Relaxed point defects in SiGe2 (Imma)

Each is one defect in a periodic cell, named by the atoms that it adds and removes. Nearby atoms may have rearranged, and its site needn't be the most stable one. Unless it was free, the lattice is the bulk crystal's, which may come from another functional.

One Ge vacancy (Ge31Si16, charge +2), relaxed in r2SCAN:
47
Lattice="0 -7.9029 5.5904 0 7.9029 5.5904 -11.8572 0 0" pbc="T T T"
Si -5.944 -2.992 2.148
Ge -10.017 0.966 2.128
Ge -1.928 0.985 2.102
Si -5.81 0.982 2.197
Si -5.955 -1.019 3.442
Si -5.958 2.983 3.444
Ge -1.941 -4.932 3.508
Ge -9.89 -1.039 3.515
Ge -1.944 -1.008 3.492
Ge -9.879 2.988 3.503
Ge -1.943 2.976 3.492
Ge -7.864 -4.972 4.827
Ge -3.974 -4.93 4.878
Si -0.002 -4.927 4.931
Ge -7.865 -1.001 4.881
Ge -3.975 -0.974 4.859
Si -0.004 -0.989 4.915
Si -0.011 2.942 4.91
Ge -7.866 2.99 4.887
Ge -3.986 2.955 4.851
Si -0.009 6.896 4.917
Si -0.013 -6.925 6.197
Si -0.012 0.977 6.228
Si -11.851 4.923 6.237
Ge -3.969 -6.926 6.272
Si -11.843 -2.954 6.251
Ge -7.857 -3.009 6.335
Ge -4.002 -2.953 6.31
Ge -7.872 0.992 6.315
Ge -3.979 0.992 6.292
Ge -3.993 4.925 6.304
Ge -7.866 5.012 6.32
Ge -1.943 -2.949 7.639
Ge -9.931 0.973 7.635
Ge -1.936 4.919 7.643
Ge -9.89 -2.938 7.682
Si -5.915 0.975 7.701
Ge -1.941 0.988 7.67
Ge -9.897 4.921 7.661
Si -5.937 -2.935 7.755
Si -5.893 2.905 9.047
Ge -1.948 -1 9.095
Ge -9.917 -0.941 9.129
Si -5.948 -0.936 9.082
Ge -9.933 2.911 9.098
Ge -3.989 -1.008 10.458
Ge -7.893 -0.794 10.551

One Ge vacancy (Ge31Si16, charge -2), relaxed in r2SCAN:
47
Lattice="0 -7.9029 5.5904 0 7.9029 5.5904 -11.8572 0 0" pbc="T T T"
Si -11.848 0.989 0.723
Ge -4.022 0.984 0.721
Si -6.229 0.99 1.685
Ge -9.682 0.993 1.801
Ge -1.961 0.991 2.075
Ge -9.857 -2.996 2.152
Si -5.971 -3.015 2.156
Si -6.033 -0.91 3.283
Si -6.031 2.885 3.291
Ge -9.936 -0.898 3.435
Ge -9.952 2.867 3.431
Si -5.97 -4.956 3.54
Ge -1.896 -4.921 3.523
Ge -1.968 -0.993 3.503
Ge -1.964 2.973 3.507
Ge -9.776 -4.99 3.664
Ge -7.901 -0.966 4.822
Ge -4.072 -0.952 4.788
Ge -7.909 2.944 4.817
Ge -4.074 2.933 4.784
Ge -3.961 -4.949 4.858
Si -11.851 -0.99 4.913
Si -11.851 2.967 4.922
Si -11.812 -4.961 4.964
Si -11.808 6.938 4.956
Ge -7.731 7.153 5.25
Ge -7.738 -5.177 5.255
Si -11.815 -2.946 6.271
Ge -7.875 -2.94 6.279
Ge -4.045 -2.938 6.278
Si -11.833 0.987 6.26
Ge -7.866 0.992 6.309
Ge -4.026 0.99 6.298
Si -11.808 4.93 6.273
Ge -7.866 4.913 6.277
Ge -4.038 4.911 6.281
Ge -1.951 -2.942 7.627
Ge -1.945 4.921 7.628
Ge -9.867 -2.927 7.741
Si -5.976 -2.918 7.745
Ge -9.887 0.985 7.731
Ge -1.937 0.992 7.66
Si -5.944 0.985 7.771
Si -5.964 -0.976 9.127
Ge -1.901 -1.001 9.113
Ge -9.765 -0.946 9.255
Ge -3.962 -0.98 10.448

One Ge vacancy (Ge31Si16, charge -4), loosely relaxed in r2SCAN:
47
Lattice="0 -7.9029 5.5904 0 7.9029 5.5904 -11.8572 0 0" pbc="T T T"
Si -11.725 0.992 0.729
Ge -4.115 0.976 0.799
Ge -9.457 0.993 1.818
Si -6.306 0.972 1.923
Ge -1.928 0.99 2.011
Ge -9.875 -2.963 2.097
Si -5.974 -2.971 2.157
Ge -9.892 -0.892 3.446
Si -5.969 -0.92 3.395
Ge -9.898 2.868 3.447
Si -5.974 2.881 3.388
Ge -1.94 -4.936 3.544
Ge -1.941 -0.971 3.505
Ge -1.943 2.951 3.506
Ge -9.811 -4.941 3.563
Ge -4.025 -0.997 4.837
Ge -4.03 2.959 4.837
Si -11.814 -4.962 4.929
Ge -4.032 -4.974 4.874
Si -11.829 -0.982 4.904
Ge -7.875 -1.034 4.882
Si -11.83 2.965 4.904
Ge -7.879 3.016 4.88
Si -11.811 6.943 4.928
Ge -7.855 -5.387 5.129
Ge -7.87 -3.094 6.235
Si -11.824 -2.96 6.247
Si -11.851 0.996 6.243
Si -11.821 4.941 6.246
Ge -7.862 5.077 6.235
Ge -4.027 -2.966 6.316
Ge -7.876 0.994 6.291
Ge -4.003 0.98 6.3
Ge -4.023 4.937 6.313
Ge -9.88 -2.961 7.69
Si -5.983 -2.964 7.75
Ge -1.94 -2.955 7.652
Ge -9.917 0.99 7.684
Si -5.94 0.98 7.74
Ge -1.943 0.99 7.666
Ge -1.936 4.934 7.652
Si -6.032 -0.984 9.097
Ge -1.934 -0.988 9.131
Si -6.025 2.952 9.089
Ge -9.796 -0.978 9.161
Ge -4.028 -0.964 10.454
Ge -7.837 -0.506 10.748

One Ge vacancy (Ge31Si16, charge +1, atomic moments summing to 0.5 μB), loosely relaxed in r2SCAN:
47
Lattice="0 -7.9029 5.5904 0 7.9029 5.5904 -11.8572 0 0" pbc="T T T"
Ge -3.965 0.954 0.688
Ge -9.889 1.073 2.004
Si -5.883 0.921 2.111
Ge -1.921 0.987 2.096
Si -5.968 -3.039 2.176
Ge -9.873 -0.958 3.445
Si -5.957 -1.04 3.435
Si -5.975 2.935 3.397
Ge -9.93 -4.961 3.52
Ge -1.959 -4.925 3.503
Ge -1.947 -1.006 3.491
Ge -9.904 3.003 3.506
Ge -1.943 2.979 3.491
Ge -4.004 2.937 4.832
Ge -3.994 -4.954 4.88
Si -0.017 -4.91 4.922
Si -11.84 -0.967 4.887
Ge -7.879 -0.999 4.863
Ge -3.984 -0.98 4.859
Ge -7.869 2.976 4.868
Si -0.011 2.961 4.923
Si -11.841 6.929 4.931
Ge -7.936 -5.083 4.978
Si -0.006 -6.889 6.214
Si -11.822 -2.926 6.242
Si -0.006 0.983 6.232
Si -11.848 4.945 6.244
Ge -7.881 -3.003 6.315
Ge -4.003 -2.967 6.303
Ge -7.876 0.988 6.31
Ge -3.993 0.989 6.301
Ge -4.023 4.903 6.308
Ge -7.855 4.987 6.3
Ge -1.932 -2.946 7.628
Ge -1.948 4.921 7.633
Si -5.947 -2.96 7.731
Ge -9.887 -2.898 7.71
Ge -9.926 0.987 7.659
Si -5.931 0.959 7.723
Ge -1.941 0.985 7.672
Ge -9.887 4.943 7.661
Si -5.938 -0.982 9.07
Ge -1.924 -1.007 9.101
Si -5.962 2.869 9.111
Ge -9.855 -0.914 9.183
Ge -3.979 -1.025 10.449
Ge -7.79 -0.75 10.643

One Ge vacancy (Ge31Si16, charge -1, atomic moments summing to 0.5 μB), loosely relaxed in r2SCAN:
47
Lattice="0 -7.9029 5.5904 0 7.9029 5.5904 -11.8572 0 0" pbc="T T T"
Ge -4.001 0.938 0.701
Si -6.149 0.803 1.793
Ge -9.733 1.121 1.862
Ge -9.879 -2.943 2.087
Ge -1.952 0.989 2.083
Si -5.962 -3.073 2.191
Si -6.046 2.833 3.271
Si -5.982 -1.013 3.37
Ge -9.89 -0.875 3.406
Ge -1.94 -4.917 3.527
Ge -1.956 -1.002 3.496
Ge -9.947 2.965 3.479
Ge -1.962 2.973 3.5
Si -6.018 -5.019 3.571
Ge -9.858 -4.912 3.578
Ge -7.894 -0.981 4.838
Ge -4.026 -0.978 4.83
Ge -4.075 2.903 4.766
Ge -7.89 2.956 4.827
Ge -4.002 -4.972 4.876
Si -11.842 -4.908 4.942
Si -11.829 -0.962 4.887
Si -0.01 2.981 4.931
Si -11.805 6.968 4.957
Ge -7.935 -5.18 5.181
Ge -7.616 7.16 5.24
Si 0 -6.866 6.277
Ge -7.902 -2.967 6.28
Ge -4.026 -2.964 6.294
Si -11.799 -2.908 6.269
Si -11.839 0.995 6.25
Ge -7.871 0.991 6.307
Ge -4.018 0.986 6.301
Ge -7.836 4.931 6.297
Ge -4.049 4.876 6.275
Si -11.836 4.961 6.254
Ge -1.933 -2.943 7.626
Ge -1.96 4.915 7.623
Si -5.981 -2.971 7.721
Ge -9.896 1.02 7.713
Ge -1.936 1.001 7.663
Ge -9.857 -2.859 7.77
Si -5.943 0.962 7.759
Si -5.916 -1.009 9.089
Ge -1.879 -0.996 9.096
Ge -9.75 -0.863 9.288
Ge -3.933 -1.023 10.436

One Ge vacancy (Ge31Si16, charge -3, atomic moments summing to 0.5 μB), loosely relaxed in r2SCAN:
47
Lattice="0 -7.9029 5.5904 0 7.9029 5.5904 -11.8572 0 0" pbc="T T T"
Si -11.78 0.991 0.731
Ge -4.063 0.976 0.742
Ge -9.59 1.002 1.865
Si -6.232 0.973 1.86
Ge -1.944 0.99 2.045
Ge -9.864 -2.968 2.116
Si -5.969 -2.99 2.141
Si -6.005 -0.937 3.361
Si -6.012 2.902 3.355
Ge -1.915 -4.931 3.537
Ge -1.958 -0.984 3.504
Ge -9.936 -0.9 3.459
Ge -9.946 2.884 3.463
Ge -1.957 2.963 3.507
Ge -9.79 -4.951 3.601
Ge -4.004 -4.966 4.848
Ge -4.045 -0.978 4.821
Ge -4.051 2.947 4.813
Si -11.803 -4.966 4.943
Si -11.853 -0.998 4.923
Ge -7.902 -1.008 4.862
Si -11.856 2.979 4.93
Ge -7.908 2.985 4.86
Si -11.799 6.948 4.939
Ge -7.785 -5.308 5.174
Ge -7.758 7.284 5.18
Ge -7.874 -3.034 6.241
Si -11.842 0.991 6.249
Ge -7.86 5.01 6.245
Si -11.823 -2.964 6.264
Ge -4.031 -2.968 6.292
Ge -7.872 0.99 6.298
Ge -4.015 0.986 6.297
Ge -4.027 4.935 6.289
Si -11.82 4.951 6.264
Ge -1.945 -2.95 7.643
Ge -1.943 4.927 7.642
Ge -9.871 -2.948 7.711
Si -5.979 -2.947 7.728
Ge -9.903 0.992 7.709
Si -5.94 0.984 7.749
Ge -1.936 0.994 7.66
Si -5.991 -0.99 9.085
Ge -1.909 -0.99 9.119
Si -5.999 2.96 9.086
Ge -9.775 -0.962 9.199
Ge -3.994 -0.974 10.43

One Si vacancy (Ge32Si15, charge +2), loosely relaxed in r2SCAN:
47
Lattice="0 -7.9029 5.5904 0 7.9029 5.5904 -11.8572 0 0" pbc="T T T"
Ge -7.88 0.984 0.696
Ge -3.952 0.97 0.7
Ge -1.776 0.917 1.955
Si -5.923 -2.986 2.121
Ge -9.939 0.979 2.094
Si -5.917 0.983 2.144
Si -5.922 -0.996 3.429
Si -5.925 2.961 3.432
Ge -9.86 -4.971 3.521
Ge -1.995 -4.986 3.527
Ge -9.939 -1.005 3.522
Ge -1.913 -1.002 3.498
Ge -1.89 2.914 3.461
Ge -9.954 2.979 3.518
Si -11.854 -4.671 4.773
Ge -3.977 2.92 4.832
Ge -7.85 -4.92 4.898
Ge -4.005 -4.934 4.904
Ge -7.844 -0.962 4.863
Ge -3.978 -0.978 4.85
Si -0.005 -0.967 4.935
Ge -7.864 2.945 4.854
Si -0.01 2.958 4.94
Si -0.06 6.865 4.974
Si -11.852 -2.9 6.306
Ge -7.878 -2.936 6.317
Ge -3.983 -2.944 6.312
Ge -7.874 0.995 6.312
Ge -3.995 0.973 6.304
Si -0.005 0.995 6.253
Ge -7.871 4.923 6.3
Ge -3.992 4.908 6.282
Si -0.024 4.909 6.298
Si -5.93 -2.952 7.717
Ge -1.936 -2.964 7.695
Ge -9.919 -2.936 7.707
Ge -9.928 0.981 7.663
Si -5.93 0.991 7.737
Ge -1.944 0.97 7.659
Ge -9.923 4.94 7.673
Ge -1.959 4.927 7.683
Si -5.951 -0.992 9.04
Si -5.927 2.969 9.049
Ge -1.987 -0.964 9.139
Ge -9.939 -0.936 9.167
Ge -7.88 -0.996 10.472
Ge -4.023 -1 10.464

One Si vacancy (Ge32Si15, charge -2), loosely relaxed in r2SCAN:
47
Lattice="0 -7.9029 5.5904 0 7.9029 5.5904 -11.8572 0 0" pbc="T T T"
Ge -7.873 0.992 0.744
Ge -3.977 0.982 0.746
Ge -10.187 0.985 1.644
Ge -1.652 0.992 1.631
Ge -1.892 -3.012 2.134
Si -5.925 0.988 2.14
Ge -9.97 -0.89 3.368
Ge -1.883 -0.885 3.374
Ge -9.968 2.857 3.376
Ge -1.892 2.859 3.364
Si -5.932 -0.99 3.452
Si -5.926 2.968 3.451
Ge -10.01 -4.972 3.656
Ge -1.86 -4.973 3.654
Ge -7.924 -0.958 4.82
Ge -3.932 -0.965 4.814
Ge -7.923 2.943 4.814
Ge -3.932 2.94 4.819
Ge -3.991 -4.95 4.888
Ge -7.872 -4.942 4.883
Si -11.855 -0.948 4.883
Si -0.003 2.927 4.878
Si -0.005 -5.072 5.292
Si -0.003 7.061 5.294
Si -0.006 -2.901 6.245
Si -11.854 4.881 6.233
Ge -7.923 -2.93 6.308
Ge -3.951 -2.932 6.306
Ge -7.901 0.992 6.319
Ge -3.96 0.986 6.316
Si -0.001 0.993 6.256
Ge -7.908 4.909 6.306
Ge -3.939 4.907 6.311
Ge -9.962 -2.912 7.729
Si -5.935 -2.947 7.691
Ge -1.908 -2.904 7.723
Ge -9.947 0.986 7.73
Si -5.929 0.989 7.722
Ge -1.913 0.99 7.729
Ge -9.956 4.883 7.719
Si -5.924 4.924 7.694
Si -5.931 -1.003 9.05
Si -5.93 2.98 9.047
Ge -10.006 -0.956 9.245
Ge -1.853 -0.956 9.243
Ge -7.872 -0.977 10.476
Ge -3.987 -0.984 10.473

One Si vacancy (Ge32Si15, charge -4), loosely relaxed in r2SCAN:
47
Lattice="0 -7.9029 5.5904 0 7.9029 5.5904 -11.8572 0 0" pbc="T T T"
Ge -7.998 0.986 0.805
Ge -3.853 0.991 0.805
Ge -1.434 1.003 1.747
Ge -10.392 0.973 1.777
Ge -9.952 -2.962 2.103
Si -5.928 -2.965 2.128
Ge -1.896 -2.946 2.102
Si -5.926 0.989 2.084
Ge -9.955 -0.889 3.45
Ge -1.899 -0.863 3.437
Ge -9.955 2.845 3.444
Ge -1.9 2.854 3.441
Si -5.927 -0.972 3.455
Si -5.928 2.951 3.457
Ge -10.015 -4.94 3.575
Ge -1.854 -4.921 3.57
Ge -7.907 -0.991 4.846
Ge -3.946 -0.984 4.842
Ge -7.909 2.963 4.846
Ge -3.946 2.97 4.842
Ge -7.901 -4.968 4.877
Ge -3.965 -4.969 4.872
Si -0.003 -1.018 4.94
Si 0 2.995 4.94
Si -0.016 -5.229 5.159
Si 0 7.21 5.164
Si -0.011 -3.041 6.195
Si -0.001 0.989 6.24
Si -11.852 5.022 6.195
Ge -7.902 -2.964 6.315
Ge -3.965 -2.966 6.309
Ge -7.887 0.984 6.313
Ge -3.972 0.994 6.308
Ge -7.895 4.947 6.311
Ge -3.956 4.944 6.312
Ge -9.965 -2.979 7.691
Si -5.932 -2.961 7.721
Ge -1.91 -2.968 7.694
Ge -9.935 0.978 7.703
Si -5.928 0.989 7.72
Ge -1.926 0.996 7.699
Si -5.927 -0.986 9.061
Si -5.934 2.966 9.062
Ge -10.015 -1.006 9.167
Ge -1.849 -0.988 9.162
Ge -7.897 -0.955 10.461
Ge -3.961 -0.954 10.465

One Si vacancy (Ge32Si15, charge -1, atomic moments summing to 0.5 μB), loosely relaxed in r2SCAN:
47
Lattice="0 -7.9029 5.5904 0 7.9029 5.5904 -11.8572 0 0" pbc="T T T"
Ge -7.865 0.942 0.724
Ge -10.133 0.811 1.719
Ge -1.723 1.164 1.722
Ge -1.905 -2.949 2.087
Si -5.93 0.988 2.142
Si -5.925 -0.991 3.443
Ge -1.866 -0.846 3.355
Ge -9.996 2.816 3.353
Si -5.934 2.969 3.443
Ge -9.932 -0.975 3.45
Ge -1.931 2.947 3.451
Ge -1.929 -4.911 3.584
Ge -10.036 -5.024 3.68
Ge -3.926 -0.948 4.802
Ge -7.933 2.923 4.798
Ge -7.893 -4.976 4.891
Ge -4.021 -4.91 4.869
Ge -7.881 -0.982 4.854
Si -0.008 -0.957 4.889
Si -11.855 2.935 4.89
Ge -3.977 2.963 4.853
Si -0.138 -5.035 5.225
Si -11.713 7.025 5.235
Si -11.826 4.887 6.247
Ge -3.994 -6.87 6.318
Ge -7.896 -2.968 6.306
Ge -3.936 -2.91 6.306
Si -0.033 -2.908 6.251
Ge -7.897 0.99 6.315
Ge -3.963 0.988 6.314
Si 0 0.991 6.253
Ge -7.921 4.885 6.304
Ge -3.965 4.947 6.304
Ge -9.953 -2.975 7.68
Si -5.916 -2.948 7.691
Ge -9.944 0.965 7.722
Si -5.928 0.988 7.725
Ge -1.914 1.011 7.723
Si -5.94 4.925 7.693
Ge -1.902 -2.864 7.758
Ge -9.956 4.844 7.752
Si -5.897 -1.004 9.043
Si -5.961 2.982 9.04
Ge -9.933 -1.018 9.173
Ge -1.817 -0.9 9.271
Ge -7.839 -1.016 10.456
Ge -3.96 -0.946 10.479

One Si vacancy (Ge32Si15, charge -3, atomic moments summing to 0.5 μB), loosely relaxed in r2SCAN:
47
Lattice="0 -7.9029 5.5904 0 7.9029 5.5904 -11.8572 0 0" pbc="T T T"
Ge -7.934 0.986 0.789
Ge -3.914 0.988 0.785
Ge -10.283 0.983 1.717
Ge -1.546 1.001 1.689
Ge -9.951 -2.978 2.113
Si -5.925 -2.969 2.12
Ge -1.899 -2.969 2.114
Si -5.923 0.99 2.111
Ge -9.957 -0.885 3.419
Ge -1.897 -0.871 3.412
Ge -9.955 2.848 3.422
Ge -1.902 2.853 3.413
Si -5.929 -0.976 3.453
Si -5.926 2.958 3.455
Ge -10.004 -4.941 3.608
Ge -1.868 -4.935 3.602
Ge -7.911 -0.981 4.838
Ge -3.944 -0.983 4.833
Ge -7.911 2.961 4.836
Ge -3.942 2.96 4.838
Ge -7.885 -4.968 4.881
Ge -3.982 -4.969 4.878
Si -0.002 -0.98 4.91
Si -0.002 2.957 4.91
Si -0.013 -5.098 5.2
Si -0.004 7.087 5.203
Si -0.005 -2.952 6.227
Si -0.001 0.991 6.245
Si -11.854 4.934 6.217
Ge -7.907 -2.959 6.309
Ge -3.96 -2.961 6.307
Ge -7.898 0.989 6.314
Ge -3.963 0.988 6.312
Ge -7.897 4.938 6.309
Ge -3.953 4.938 6.308
Ge -9.955 -2.957 7.71
Si -5.933 -2.957 7.708
Ge -1.912 -2.949 7.706
Ge -9.944 0.985 7.723
Si -5.93 0.987 7.718
Ge -1.917 0.99 7.72
Si -5.931 -0.994 9.054
Si -5.934 2.971 9.052
Ge -10.003 -0.993 9.196
Ge -1.859 -0.989 9.192
Ge -7.885 -0.958 10.469
Ge -3.975 -0.958 10.467

One interstitial Ge atom (Ge33Si16, charge +2), relaxed in r2SCAN:
49
Lattice="0 -7.9029 5.5904 0 7.9029 5.5904 -11.8572 0 0" pbc="T T T"
Ge -7.904 0.968 0.708
Ge -3.983 0.97 0.702
Ge -9.945 1 2.054
Ge -1.954 0.994 2.066
Si -5.944 1.058 2.063
Si -5.941 -0.91 3.369
Ge -9.974 -0.995 3.451
Ge -1.92 -0.997 3.47
Ge -9.943 2.929 3.531
Ge -1.937 2.928 3.535
Si -5.94 2.969 3.451
Ge -7.954 -4.985 4.846
Ge -3.929 -4.99 4.829
Ge -7.956 -0.938 4.828
Ge -3.938 -0.947 4.846
Ge -7.885 2.969 4.848
Ge -3.995 2.969 4.848
Si -0.016 -4.944 4.918
Ge -5.953 -2.957 4.911
Si -0.014 -0.987 4.919
Si -0.01 2.938 4.946
Si -0.023 6.938 4.945
Si -0.023 -6.899 6.244
Si -0.014 -2.964 6.211
Si -0.008 0.971 6.243
Si -0.015 4.939 6.215
Ge -7.896 1.007 6.297
Ge -3.983 1.006 6.3
Ge -7.909 4.939 6.28
Ge -3.974 4.938 6.277
Ge -8.047 -2.958 6.39
Ge -3.844 -2.975 6.386
Ge -1.941 0.976 7.648
Ge -9.945 4.935 7.627
Si -5.941 4.941 7.644
Ge -1.941 4.943 7.63
Si -5.943 -2.964 7.735
Si -5.94 0.922 7.658
Ge -9.933 0.979 7.65
Ge -10.055 -2.959 7.766
Ge -1.835 -2.97 7.762
Si -5.946 -0.987 9.041
Si -5.945 2.897 8.965
Ge -1.913 2.969 9.041
Ge -9.951 -0.953 9.126
Ge -1.945 -0.956 9.121
Ge -9.97 2.97 9.057
Ge -7.891 -0.994 10.44
Ge -4.002 -0.994 10.438

One interstitial Ge atom (Ge33Si16, charge -2), loosely relaxed in r2SCAN:
49
Lattice="0 -7.9029 5.5904 0 7.9029 5.5904 -11.8572 0 0" pbc="T T T"
Ge -9.949 1.024 1.985
Si -5.841 1.043 2.043
Ge -1.935 1.008 2.087
Ge -10.023 -0.982 3.349
Si -5.867 -0.921 3.279
Ge -1.947 -1.012 3.477
Ge -9.922 2.899 3.546
Si -5.877 2.883 3.507
Ge -1.911 2.975 3.506
Ge -7.914 -0.817 4.481
Ge -7.902 -5.031 4.716
Ge -3.986 -4.959 4.737
Ge -4.006 -1.007 4.803
Si -0.029 -4.922 4.867
Si -0.003 -1.016 4.89
Ge -7.857 2.898 4.876
Ge -3.935 2.922 4.881
Si -0.002 2.927 4.935
Si -0.049 6.933 4.973
Ge -6.886 -2.915 5.22
Si -0.051 -6.865 6.208
Si -11.834 -2.971 6.227
Ge -4.052 -3.013 6.237
Si -11.855 0.945 6.211
Si 0.001 4.92 6.217
Ge -7.847 -6.888 6.294
Ge -3.913 -6.852 6.253
Ge -7.865 0.855 6.278
Ge -3.916 0.928 6.28
Ge -7.849 4.929 6.257
Ge -3.989 4.937 6.262
Ge -7.861 -2.047 7.298
Ge -1.946 -2.994 7.605
Ge -9.934 0.91 7.628
Si -5.865 0.885 7.636
Ge -9.91 4.891 7.596
Ge -1.938 4.927 7.606
Ge -1.904 0.92 7.656
Si -5.923 4.909 7.703
Ge -9.998 -3.03 7.763
Si -5.787 -3.047 7.917
Si -5.93 2.854 8.912
Ge -9.956 2.908 9.028
Ge -1.935 2.957 9.019
Si -5.872 -1 9.055
Ge -1.934 -1.04 9.099
Ge -9.995 -1.003 9.164
Ge -7.865 -0.979 10.427
Ge -3.959 -0.946 10.465

One interstitial Ge atom (Ge33Si16, charge +1, atomic moments summing to 0.3 μB), loosely relaxed in r2SCAN:
49
Lattice="0 -7.9029 5.5904 0 7.9029 5.5904 -11.8572 0 0" pbc="T T T"
Ge -7.9 0.968 0.712
Ge -3.979 0.982 0.699
Ge -9.942 0.997 2.057
Ge -1.953 0.991 2.068
Si -5.935 1.069 2.064
Si -5.941 -0.891 3.35
Si -5.942 2.974 3.447
Ge -9.973 -1 3.455
Ge -1.923 -0.998 3.477
Ge -9.948 2.93 3.533
Ge -1.935 2.925 3.543
Ge -7.943 -4.988 4.84
Ge -3.934 -4.977 4.823
Ge -7.947 -0.949 4.816
Ge -3.956 -0.942 4.838
Ge -7.886 2.962 4.842
Ge -4 2.975 4.849
Si -0.017 -4.947 4.923
Ge -5.945 -2.954 4.878
Si -0.014 -0.992 4.924
Si -0.025 6.936 4.949
Si -0.01 2.934 4.956
Si -0.022 -6.901 6.248
Si -0.013 -2.968 6.216
Si -0.007 0.967 6.248
Si -0.015 4.939 6.214
Ge -7.898 0.995 6.293
Ge -3.993 1.012 6.303
Ge -7.906 4.937 6.279
Ge -3.976 4.946 6.282
Ge -8.036 -2.96 6.396
Ge -3.85 -2.96 6.396
Ge -1.947 0.973 7.645
Ge -9.944 4.934 7.625
Ge -1.941 4.942 7.631
Si -5.943 -2.964 7.737
Si -5.95 0.918 7.664
Ge -9.933 0.977 7.654
Si -5.944 4.943 7.651
Ge -10.053 -2.961 7.767
Ge -1.836 -2.98 7.762
Si -5.944 -0.988 9.039
Si -5.944 2.891 8.956
Ge -1.912 2.968 9.044
Ge -9.951 -0.955 9.13
Ge -1.942 -0.962 9.118
Ge -9.968 2.972 9.06
Ge -7.889 -0.994 10.44
Ge -4.002 -0.988 10.435

One interstitial Ge atom (Ge33Si16, charge -1, atomic moments summing to 0.4 μB), loosely relaxed in r2SCAN:
49
Lattice="0 -7.9029 5.5904 0 7.9029 5.5904 -11.8572 0 0" pbc="T T T"
Ge -7.856 0.984 0.706
Ge -9.932 0.993 2.019
Si -5.878 0.991 2.071
Ge -1.946 0.996 2.072
Si -5.89 -0.988 3.349
Ge -9.989 -1.009 3.406
Si -5.912 2.913 3.434
Ge -1.939 -1.013 3.464
Ge -9.928 2.918 3.517
Ge -1.923 2.954 3.508
Ge -7.912 -0.857 4.645
Ge -7.896 -5.051 4.741
Ge -3.976 -4.983 4.761
Ge -3.976 -1.015 4.808
Ge -3.973 2.941 4.842
Ge -7.868 2.967 4.831
Si -0.022 -4.937 4.884
Si -0.01 -1.011 4.891
Si -0.002 2.935 4.926
Si -0.071 6.937 4.974
Ge -6.722 -3.009 5.271
Si -0.035 -6.881 6.233
Si -11.836 -2.972 6.213
Ge -3.913 -3.017 6.244
Si -11.85 0.954 6.209
Si -0.004 4.921 6.218
Ge -3.948 -6.896 6.264
Ge -3.935 0.943 6.251
Ge -7.874 0.983 6.277
Ge -7.855 4.942 6.267
Ge -3.986 4.928 6.261
Ge -7.915 -1.888 7.221
Ge -1.887 -2.995 7.649
Ge -9.936 0.938 7.642
Si -5.873 0.896 7.624
Ge -1.918 0.934 7.632
Ge -9.912 4.895 7.604
Ge -1.939 4.914 7.615
Ge -9.996 -3.008 7.727
Si -5.919 4.892 7.688
Si -5.78 -3.028 7.772
Si -5.922 2.848 8.92
Si -5.925 -1.016 9.012
Ge -9.953 2.927 9.049
Ge -1.93 2.939 9.029
Ge -1.955 -1.018 9.094
Ge -10.019 -0.996 9.163
Ge -7.89 -0.985 10.427
Ge -3.996 -0.977 10.442

One interstitial Si atom (Ge32Si17, charge +2), relaxed in r2SCAN:
49
Lattice="0 -7.9029 5.5904 0 7.9029 5.5904 -11.8572 0 0" pbc="T T T"
Ge -7.881 0.952 0.731
Ge -3.978 0.951 0.725
Ge -9.927 0.984 2.074
Si -5.93 1.019 2.103
Ge -1.944 0.974 2.088
Si -5.929 -0.961 3.418
Ge -9.95 -1.007 3.477
Ge -1.909 -1.016 3.499
Ge -9.925 2.916 3.549
Si -5.924 2.951 3.464
Ge -1.921 2.911 3.557
Ge -7.926 -4.989 4.875
Ge -3.919 -4.999 4.857
Si -0.001 -4.962 4.945
Si -5.916 -2.987 4.943
Si -11.853 -1.002 4.942
Ge -7.927 -0.964 4.857
Ge -3.936 -0.972 4.873
Ge -7.866 2.953 4.867
Ge -3.982 2.954 4.868
Si -11.849 2.924 4.967
Si -0.006 6.916 4.964
Si -11.851 -2.98 6.234
Si -11.855 4.921 6.241
Si -0.01 -6.922 6.267
Si -11.843 0.958 6.267
Ge -7.873 0.991 6.32
Ge -3.975 0.99 6.324
Ge -7.89 4.922 6.304
Ge -3.966 4.92 6.304
Ge -8.003 -2.97 6.392
Ge -3.844 -2.989 6.398
Si -5.925 -2.98 7.737
Si -5.923 0.923 7.693
Ge -9.909 0.965 7.677
Ge -1.927 0.957 7.667
Ge -9.926 4.92 7.654
Si -5.928 4.922 7.684
Ge -1.929 4.926 7.653
Ge -10.023 -2.974 7.778
Ge -1.821 -2.989 7.779
Si -5.929 2.908 9.014
Ge -9.931 -0.973 9.147
Si -5.93 -1.003 9.056
Ge -1.931 -0.976 9.141
Ge -9.95 2.956 9.086
Ge -1.899 2.95 9.064
Ge -7.872 -1.011 10.461
Ge -3.989 -1.015 10.459

One interstitial Si atom (Ge32Si17, charge +4), relaxed in r2SCAN:
49
Lattice="0 -7.9029 5.5904 0 7.9029 5.5904 -11.8572 0 0" pbc="T T T"
Ge -3.97 0.979 0.704
Ge -7.844 0.894 0.775
Ge -9.933 1.109 1.995
Si -5.883 -2.957 2.111
Si -5.883 1.002 2.139
Ge -1.958 0.997 2.087
Si -5.829 -0.996 3.406
Ge -1.957 -0.982 3.487
Ge -10.02 -0.86 3.487
Si -5.902 2.955 3.457
Ge -1.954 2.96 3.508
Ge -9.925 2.978 3.557
Si -8.987 -2.969 4.27
Ge -7.748 -0.875 4.849
Ge -7.853 2.973 4.837
Ge -7.758 -5.048 4.875
Ge -3.973 -4.947 4.893
Ge -3.961 -0.977 4.899
Ge -3.973 2.965 4.87
Si -0.029 2.959 4.927
Si -0.028 6.919 4.928
Si -0.093 -4.935 4.966
Si -0.074 -1.002 4.967
Si -0.044 -6.928 6.242
Si -0.036 0.998 6.24
Si -0.107 4.938 6.221
Ge -3.938 -2.964 6.287
Si -0.039 -2.969 6.264
Ge -3.966 1.001 6.297
Ge -7.792 4.939 6.282
Ge -3.967 4.938 6.276
Ge -7.846 1.067 6.358
Ge -7.844 -2.953 6.472
Ge -9.923 4.939 7.517
Ge -9.926 0.88 7.589
Ge -9.989 -2.96 7.693
Ge -1.952 -2.965 7.696
Si -5.888 0.98 7.727
Ge -1.957 0.977 7.672
Ge -1.983 4.939 7.684
Si -5.799 -2.96 7.767
Si -5.846 2.982 8.994
Ge -9.928 -0.995 9.146
Si -5.896 -0.975 9.05
Ge -1.952 -0.987 9.098
Ge -10.042 2.832 9.092
Ge -1.968 2.953 9.073
Ge -7.856 -1.002 10.423
Ge -3.968 -0.987 10.467
